Relaxed structures: Fm-3m Rh(100) on I4/mmm Ba2SnO4(001)

5 cells of Rh(100) on 2 of Ba2SnO4(001), with [031] along [1-10]; the film is strained by −2.3% and −2.3% in the plane and +2.1% along its normal. The learned potential PET-MAD placed the film on the substrate, for up to three pairs of terminations. DFT then relaxed up to 6 Å on each side of the interface, with the rest of the substrate held and the rest of the film rigid, and the same atoms of each slab alone.

The interface (Ba12O24Rh35Sn6), relaxed in r2SCAN+rVV10:
77
Lattice="4.1438 4.1438 0 -4.1438 4.1438 0 0 0 44.8" pbc="T T F"
O -0.004 0.003 6.571
O -0.004 4.147 6.571
Ba -2.071 2.072 6.669
Ba 2.072 2.072 6.669
O -0.002 2.074 8.613
O -2.075 4.144 8.613
Sn -0.004 4.145 8.611
O 2.069 4.144 8.613
Sn 4.14 4.145 8.611
O -0.002 6.217 8.613
Ba 2.067 2.071 10.556
Ba 2.067 6.215 10.556
O -0.001 0.005 10.68
O -0.001 4.149 10.68
O -2.072 2.072 13.176
O 2.072 2.072 13.176
Ba 0 0 13.301
Ba 0 4.144 13.301
Sn -2.072 2.072 15.247
O 0 2.072 15.247
Sn 2.072 2.072 15.247
O -2.072 4.144 15.247
O 2.072 4.144 15.247
O 0 6.216 15.247
Ba 0 0 17.193
Ba 0 4.144 17.193
O -2.072 2.072 17.318
O 2.072 2.072 17.318
O -4.141 4.143 19.79
O 0.007 4.143 19.848
Ba -2.068 2.071 19.948
Ba -2.068 6.216 19.948
O 0.004 2.043 21.887
Sn -4.138 4.143 21.858
O -2.095 4.144 21.883
Sn 0.005 4.143 21.902
O 2.105 4.142 21.89
O 0.006 6.243 21.887
Ba -2.067 2.071 23.862
O 0.001 4.144 23.891
Ba -2.065 6.215 23.862
O -4.133 4.144 24.073
Rh -4.125 4.144 26.117
Rh 0.823 2.443 26.803
Rh -1.671 3.352 26.8
Rh 1.729 4.936 26.803
Rh -0.762 5.843 26.801
Rh -0.797 1.636 28.644
Rh 2.539 3.316 28.644
Rh 0.031 4.143 28.644
Rh -2.476 4.971 28.644
Rh 0.859 6.651 28.643
Rh 0.854 2.485 30.566
Rh -1.627 3.321 30.566
Rh -4.113 4.143 30.572
Rh 1.689 4.966 30.565
Rh -0.792 5.801 30.565
Rh -0.798 1.657 32.502
Rh 2.517 3.315 32.502
Rh 0.031 4.143 32.502
Rh -2.455 4.972 32.502
Rh 0.86 6.63 32.502
Rh 0.861 2.486 34.433
Rh -1.626 3.314 34.433
Rh -4.112 4.143 34.433
Rh 1.689 4.972 34.433
Rh -0.797 5.801 34.433
Rh -0.797 1.654 36.358
Rh 2.518 3.312 36.358
Rh 0.032 4.141 36.358
Rh -2.454 4.97 36.358
Rh 0.861 6.627 36.358
Rh 0.863 2.483 38.228
Rh -1.623 3.312 38.228
Rh -4.109 4.141 38.228
Rh 1.692 4.97 38.228
Rh -0.794 5.799 38.228

The strained slab of Fm-3m Rh(100) alone (Rh35), relaxed in r2SCAN+rVV10:
35
Lattice="4.1438 4.1438 0 -4.1438 4.1438 0 0 0 25.6" pbc="T T F"
Rh 0.869 2.485 7.074
Rh -1.617 3.314 7.074
Rh -4.105 4.143 7.074
Rh 1.697 4.972 7.075
Rh -0.787 5.799 7.073
Rh -0.79 1.656 8.945
Rh 2.524 3.313 8.944
Rh 0.038 4.142 8.945
Rh -2.449 4.971 8.943
Rh 0.866 6.629 8.944
Rh 0.866 2.486 10.871
Rh -1.621 3.316 10.87
Rh -4.107 4.144 10.871
Rh 1.695 4.973 10.871
Rh -0.792 5.802 10.871
Rh -0.792 1.659 12.801
Rh 2.523 3.316 12.801
Rh 0.037 4.145 12.801
Rh -2.449 4.974 12.801
Rh 0.866 6.631 12.801
Rh 0.867 2.487 14.732
Rh -1.62 3.316 14.732
Rh -4.106 4.145 14.732
Rh 1.696 4.974 14.732
Rh -0.791 5.803 14.732
Rh -0.79 1.656 16.657
Rh 2.525 3.314 16.657
Rh 0.038 4.143 16.657
Rh -2.448 4.971 16.657
Rh 0.867 6.629 16.657
Rh 0.869 2.485 18.527
Rh -1.617 3.314 18.527
Rh -4.103 4.143 18.527
Rh 1.698 4.971 18.527
Rh -0.788 5.8 18.527
